Relaxed structures: Pm-3m NiAl(110) on Pm-3m RbMnF3(110)

4 cells of NiAl(110) on 1 of RbMnF3(110), with [001] along [1-10]; the film is strained by +3.9% and +3.9% in the plane and −1.9% along its normal. The learned potential PET-MAD placed the film on the substrate, for up to three pairs of terminations. DFT then relaxed up to 6 Å on each side of the interface, with the rest of the substrate held and the rest of the film rigid, and the same atoms of each slab alone.

The interface (24 Al, 42 F, 14 Mn, 24 Ni and 14 Rb atoms), relaxed in r2SCAN+rVV10:
118
Lattice="5.9398 0 0 0 8.4002 0 0 0 44.8" pbc="T T F"
F 4.706 4.201 6.549
F 4.706 8.398 6.548
Rb 3.166 2.102 7.541
Rb 3.166 6.302 7.543
Mn 5.925 0.001 7.946
F 0.223 2.102 7.898
Mn 5.925 4.201 7.946
F 0.222 6.302 7.896
F 1.594 0 9.072
F 1.594 4.199 9.072
F 4.467 0 9.33
F 4.467 4.2 9.33
Mn 2.959 0.001 10.642
F 2.938 2.102 10.633
Mn 2.959 4.201 10.642
F 2.938 6.302 10.633
Rb 0.013 2.1 10.684
Rb 0.013 6.301 10.684
F 1.485 0 12.055
F 4.455 0 12.055
F 1.485 4.2 12.055
F 4.455 4.2 12.055
Mn 0 0 13.54
F 0 2.1 13.54
Rb 2.97 2.1 13.54
Mn 0 4.2 13.54
F 0 6.3 13.54
Rb 2.97 6.3 13.54
F 1.485 0 15.025
F 4.455 0 15.025
F 1.485 4.2 15.025
F 4.455 4.2 15.025
Mn 2.97 0 16.51
Rb 0 2.1 16.51
F 2.97 2.1 16.51
Mn 2.97 4.2 16.51
Rb 0 6.3 16.51
F 2.97 6.3 16.51
F 1.485 0 17.995
F 4.455 0 17.995
F 1.485 4.2 17.995
F 4.455 4.2 17.995
Mn 0 0 19.48
F 0 2.1 19.48
Rb 2.97 2.1 19.48
Mn 0 4.2 19.48
F 0 6.3 19.48
Rb 2.97 6.3 19.48
F 1.485 0 20.965
F 4.455 0 20.965
F 1.485 4.2 20.965
F 4.455 4.2 20.965
Rb 0.009 2.087 22.435
F 2.963 2.098 22.43
Rb 0.01 6.313 22.436
F 2.964 6.302 22.429
Mn 2.995 0 22.467
Mn 2.989 4.2 22.459
F 4.544 0 23.897
F 4.554 4.199 23.886
F 1.553 0 24.028
F 1.557 4.2 24.039
F 0.054 2.099 25.278
Rb 3.012 2.095 25.321
F 0.054 6.302 25.28
Rb 3.014 6.306 25.321
Mn 0.051 0.001 25.5
Mn 0.048 4.2 25.487
F 4.212 0.002 26.62
F 4.218 4.202 26.613
Al 1.276 0.003 28.433
Al 4.24 0.003 28.43
Al 1.275 4.203 28.431
Al 4.241 4.204 28.425
Ni 5.851 2.103 28.606
Ni 5.851 6.304 28.606
Ni 2.657 2.103 28.675
Ni 2.658 6.303 28.675
Al 4.266 2.103 30.412
Ni 2.756 4.204 30.448
Ni 5.735 4.204 30.45
Al 4.266 6.304 30.412
Ni 2.753 0.003 30.451
Ni 5.738 0.004 30.453
Al 1.258 2.104 30.53
Al 1.258 6.303 30.53
Al 1.278 0.004 32.444
Al 4.247 0.004 32.419
Ni 2.786 2.104 32.413
Ni 5.708 2.103 32.433
Al 1.278 4.204 32.442
Al 4.247 4.204 32.419
Ni 2.786 6.303 32.413
Ni 5.708 6.304 32.433
Ni 2.763 0.005 34.416
Ni 5.733 0.005 34.416
Al 1.279 2.105 34.403
Al 4.249 2.105 34.403
Ni 2.763 4.205 34.416
Ni 5.733 4.205 34.416
Al 1.279 6.305 34.403
Al 4.249 6.305 34.403
Ni 2.764 2.108 36.34
Ni 5.733 2.108 36.34
Ni 2.764 6.308 36.34
Ni 5.733 6.308 36.34
Al 1.277 0.005 36.392
Al 4.247 0.005 36.392
Al 1.277 4.205 36.392
Al 4.247 4.205 36.392
Ni 2.764 0.009 38.261
Ni 5.733 0.009 38.261
Ni 2.764 4.209 38.261
Ni 5.733 4.209 38.261
Al 1.277 2.108 38.372
Al 4.247 2.108 38.372
Al 1.277 6.309 38.372
Al 4.247 6.309 38.372

The strained slab of Pm-3m NiAl(110) alone (24 Al and 24 Ni atoms), relaxed in r2SCAN+rVV10:
48
Lattice="5.9398 0 0 0 8.4002 0 0 0 23.04" pbc="T T F"
Al 1.63 0.006 6.552
Al 4.6 0.006 6.551
Al 1.63 4.206 6.552
Al 4.6 4.206 6.551
Ni 0.145 2.106 6.692
Ni 3.115 2.106 6.692
Ni 0.145 6.306 6.692
Ni 3.115 6.306 6.692
Ni 0.145 0.005 8.585
Ni 3.115 0.005 8.586
Al 1.63 2.105 8.553
Al 4.6 2.105 8.553
Ni 0.145 4.205 8.586
Ni 3.115 4.205 8.586
Al 1.63 6.306 8.553
Al 4.6 6.305 8.553
Al 1.63 0.005 10.539
Al 4.6 0.005 10.539
Ni 0.145 2.105 10.523
Ni 3.115 2.105 10.523
Al 1.63 4.206 10.539
Al 4.6 4.206 10.539
Ni 0.145 6.305 10.523
Ni 3.115 6.306 10.523
Ni 0.145 0.007 12.514
Ni 3.115 0.007 12.514
Al 1.631 2.106 12.501
Al 4.601 2.106 12.501
Ni 0.145 4.207 12.514
Ni 3.115 4.207 12.514
Al 1.631 6.306 12.501
Al 4.601 6.306 12.501
Ni 0.145 2.11 14.439
Ni 3.115 2.11 14.439
Ni 0.145 6.31 14.439
Ni 3.115 6.31 14.439
Al 1.629 0.007 14.49
Al 4.598 0.007 14.49
Al 1.629 4.207 14.49
Al 4.598 4.207 14.49
Ni 0.145 0.01 16.359
Ni 3.115 0.01 16.359
Ni 0.145 4.21 16.359
Ni 3.115 4.21 16.359
Al 1.629 2.11 16.47
Al 4.599 2.11 16.47
Al 1.629 6.31 16.47
Al 4.599 6.31 16.47
